Relaxed crystal structures

KAlV3O8 (Cm), relaxed in r2SCAN+U:
{"group": "Im", "cell": {"a": 9.769, "b": 2.98, "c": 9.668, "beta": 90.76}, "sites": [["K", "2a", 0, 0.5, 0], ["Al", "2a", 0.3464, 0, 0.1566], ["V", "2a", 0.8413, 0, 0.3449], ["V", "2a", 0.6629, 0, 0.828], ["V", "2a", 0.1576, 0, 0.6523], ["O", "2a", 0.1579, 0, 0.1937], ["O", "2a", 0.7987, 0, 0.155], ["O", "2a", 0.8455, 0, 0.7921], ["O", "2a", 0.2011, 0, 0.8404], ["O", "2a", 0.535, 0, 0.1599], ["O", "2a", 0.8356, 0, 0.5326], ["O", "2a", 0.4666, 0, 0.8282], ["O", "2a", 0.171, 0, 0.4598]]}

RbAlV3O8 (Cm), relaxed in r2SCAN+U:
{"group": "Im", "cell": {"a": 9.821, "b": 2.998, "c": 9.719, "beta": 90.68}, "sites": [["Rb", "2a", 0, 0.5, 0], ["Al", "2a", 0.3454, 0, 0.1556], ["V", "2a", 0.8431, 0, 0.3445], ["V", "2a", 0.6646, 0, 0.8308], ["V", "2a", 0.1563, 0, 0.6547], ["O", "2a", 0.1591, 0, 0.1982], ["O", "2a", 0.7965, 0, 0.1573], ["O", "2a", 0.8444, 0, 0.7904], ["O", "2a", 0.203, 0, 0.8398], ["O", "2a", 0.534, 0, 0.1609], ["O", "2a", 0.8345, 0, 0.5323], ["O", "2a", 0.4671, 0, 0.829], ["O", "2a", 0.1715, 0, 0.4622]]}

RbCrV3O8 (Cm), relaxed in r2SCAN+U:
{"group": "Im", "cell": {"a": 9.929, "b": 3.019, "c": 9.795, "beta": 90.87}, "sites": [["Rb", "2a", 0, 0.5, 0], ["Cr", "2a", 0.3468, 0, 0.1648], ["V", "2a", 0.8397, 0, 0.3485], ["V", "2a", 0.655, 0, 0.8339], ["V", "2a", 0.162, 0, 0.654], ["O", "2a", 0.1525, 0, 0.2039], ["O", "2a", 0.8003, 0, 0.1601], ["O", "2a", 0.8405, 0, 0.7975], ["O", "2a", 0.2064, 0, 0.8423], ["O", "2a", 0.5435, 0, 0.165], ["O", "2a", 0.8383, 0, 0.5328], ["O", "2a", 0.4673, 0, 0.8341], ["O", "2a", 0.1728, 0, 0.4645]]}

TlCrV3O8 (Cm), relaxed in r2SCAN+U:
{"group": "Im", "cell": {"a": 9.946, "b": 3.008, "c": 9.815, "beta": 90.91}, "sites": [["Tl", "2a", 0.003, 0.5, 0.004], ["Cr", "2a", 0.3513, 0, 0.1639], ["V", "2a", 0.8439, 0, 0.3482], ["V", "2a", 0.6589, 0, 0.8334], ["V", "2a", 0.1661, 0, 0.653], ["O", "2a", 0.1569, 0, 0.2024], ["O", "2a", 0.8046, 0, 0.1588], ["O", "2a", 0.8436, 0, 0.7961], ["O", "2a", 0.2111, 0, 0.8407], ["O", "2a", 0.5477, 0, 0.1634], ["O", "2a", 0.8433, 0, 0.5318], ["O", "2a", 0.4713, 0, 0.8326], ["O", "2a", 0.1761, 0, 0.4632]]}

RbTlCr2V6O16 (P1), relaxed in r2SCAN+U:
{"group": "P1", "cell": {"a": 7.074, "b": 6.04, "c": 7.22, "alpha": 77.94, "beta": 87.97, "gamma": 77.68}, "sites": [["Rb", "1a", -0.0037, 0.2559, -0.0217], ["Tl", "1a", 0.0163, 0.7346, 0.0448], ["Cr", "1a", 0.5114, 0.9181, 0.8186], ["Cr", "1a", 0.5093, 0.4177, 0.8186], ["V", "1a", 0.1898, 0.8255, 0.5107], ["V", "1a", 0.1902, 0.3254, 0.5071], ["V", "1a", 0.4944, 0.5823, 0.179], ["V", "1a", 0.4899, 0.0824, 0.1791], ["V", "1a", 0.816, 0.6729, 0.4956], ["V", "1a", 0.8162, 0.1724, 0.4915], ["O", "1a", 0.3569, 0.8974, 0.0528], ["O", "1a", 0.3559, 0.3981, 0.0531], ["O", "1a", 0.9606, 0.9194, 0.3598], ["O", "1a", 0.9612, 0.4206, 0.3591], ["O", "1a", 0.6367, 0.6013, 0.9566], ["O", "1a", 0.6359, 0.1025, 0.9568], ["O", "1a", 0.048, 0.5794, 0.6337], ["O", "1a", 0.0481, 0.0804, 0.6324], ["O", "1a", 0.7054, 0.9195, 0.6192], ["O", "1a", 0.7072, 0.4174, 0.6215], ["O", "1a", 0.3711, 0.7335, 0.695], ["O", "1a", 0.3695, 0.2338, 0.6954], ["O", "1a", 0.301, 0.5836, 0.3663], ["O", "1a", 0.3029, 0.082, 0.3684], ["O", "1a", 0.6377, 0.7672, 0.2923], ["O", "1a", 0.6378, 0.2683, 0.2913]]}

RbCrTiV2O8 (Cm), relaxed in r2SCAN+U:
{"group": "Im", "cell": {"a": 10.007, "b": 3.007, "c": 9.905, "beta": 90.34}, "sites": [["Rb", "2a", 0, 0.5, 0], ["Cr", "2a", 0.3449, 0, 0.1682], ["V", "2a", 0.8389, 0, 0.356], ["V", "2a", 0.6516, 0, 0.8333], ["Ti", "2a", 0.1639, 0, 0.655], ["O", "2a", 0.1528, 0, 0.2024], ["O", "2a", 0.7982, 0, 0.1606], ["O", "2a", 0.838, 0, 0.7978], ["O", "2a", 0.2101, 0, 0.849], ["O", "2a", 0.5429, 0, 0.1704], ["O", "2a", 0.8415, 0, 0.5355], ["O", "2a", 0.4655, 0, 0.8318], ["O", "2a", 0.1693, 0, 0.4601]]}

CsCrTiV2O8 (Cm), relaxed in r2SCAN+U:
{"group": "Im", "cell": {"a": 10.059, "b": 3.052, "c": 9.974, "beta": 90.51}, "sites": [["Cs", "2a", 0, 0.5, 0], ["Cr", "2a", 0.3426, 0, 0.1659], ["V", "2a", 0.8407, 0, 0.3545], ["V", "2a", 0.653, 0, 0.8364], ["Ti", "2a", 0.1616, 0, 0.6567], ["O", "2a", 0.1534, 0, 0.208], ["O", "2a", 0.7948, 0, 0.1633], ["O", "2a", 0.8357, 0, 0.7931], ["O", "2a", 0.2132, 0, 0.8468], ["O", "2a", 0.5415, 0, 0.1695], ["O", "2a", 0.8393, 0, 0.5338], ["O", "2a", 0.4666, 0, 0.8333], ["O", "2a", 0.1711, 0, 0.4623]]}

RbScTiV2O8 (Cm), relaxed in r2SCAN+U:
{"group": "Im", "cell": {"a": 10.138, "b": 3.063, "c": 10.036, "beta": 90.74}, "sites": [["Rb", "2a", 0, 0.5, 0], ["Sc", "2a", 0.338, 0, 0.16], ["V", "2a", 0.8398, 0, 0.3435], ["V", "2a", 0.65, 0, 0.8357], ["Ti", "2a", 0.1605, 0, 0.6539], ["O", "2a", 0.1416, 0, 0.2084], ["O", "2a", 0.797, 0, 0.1568], ["O", "2a", 0.8284, 0, 0.8029], ["O", "2a", 0.2095, 0, 0.8393], ["O", "2a", 0.5444, 0, 0.1708], ["O", "2a", 0.8289, 0, 0.5223], ["O", "2a", 0.4605, 0, 0.8314], ["O", "2a", 0.1595, 0, 0.4613]]}

RbCrTiV2O8 (Cm), relaxed in r2SCAN:
{"group": "Im", "cell": {"a": 10.006, "b": 2.992, "c": 9.897, "beta": 90.16}, "sites": [["Rb", "2a", 0, 0.5, 0], ["Cr", "2a", 0.3467, 0, 0.1704], ["V", "2a", 0.8382, 0, 0.3581], ["V", "2a", 0.6506, 0, 0.8329], ["Ti", "2a", 0.1659, 0, 0.6544], ["O", "2a", 0.1553, 0, 0.2022], ["O", "2a", 0.7992, 0, 0.1603], ["O", "2a", 0.84, 0, 0.7988], ["O", "2a", 0.211, 0, 0.85], ["O", "2a", 0.544, 0, 0.1711], ["O", "2a", 0.8436, 0, 0.5368], ["O", "2a", 0.4664, 0, 0.8315], ["O", "2a", 0.1705, 0, 0.4598]]}

RbCrTiV2O8 (P-1), relaxed in r2SCAN+U:
{"group": "P-1", "cell": {"a": 7.135, "b": 6.023, "c": 7.256, "alpha": 78.08, "beta": 88.5, "gamma": 77.81}, "sites": [["Rb", "2i", 0.0112, 0.247, 0.0002], ["Cr", "2i", 0.5095, 0.9188, 0.8164], ["Ti", "2i", 0.5163, 0.4094, 0.8202], ["V", "2i", 0.1867, 0.8292, 0.5096], ["V", "2i", 0.1825, 0.3248, 0.5043], ["O", "2i", 0.3576, 0.8958, 0.0512], ["O", "2i", 0.3598, 0.3993, 0.0517], ["O", "2i", 0.9565, 0.9198, 0.3633], ["O", "2i", 0.9592, 0.42, 0.3618], ["O", "2i", 0.7017, 0.9205, 0.6184], ["O", "2i", 0.7081, 0.416, 0.6268], ["O", "2i", 0.363, 0.7286, 0.7025], ["O", "2i", 0.363, 0.239, 0.7029]]}

RbCrTiV2O8 (Cm), relaxed in r2SCAN+U:
{"group": "Cm", "cell": {"a": 16.177, "b": 3.853, "c": 5.862, "beta": 100.68}, "sites": [["Rb", "2a", 0.25, 0.5, 0.125], ["Cr", "2a", 0.0626, 0, -0.0053], ["V", "2a", 0.0811, 0, 0.5163], ["Ti", "2a", 0.9529, 0.5, 0.2097], ["V", "2a", 0.9433, 0.5, 0.704], ["O", "2a", 0.0389, 0.5, -0.0286], ["O", "2a", 0.0444, 0.5, 0.4804], ["O", "2a", 0.9756, 0, 0.1992], ["O", "2a", 0.9764, 0, 0.6931], ["O", "2a", 0.1395, 0, 0.2839], ["O", "2a", 0.1438, 0, 0.784], ["O", "2a", 0.8765, 0.5, 0.897], ["O", "2a", 0.8776, 0.5, 0.3964]]}
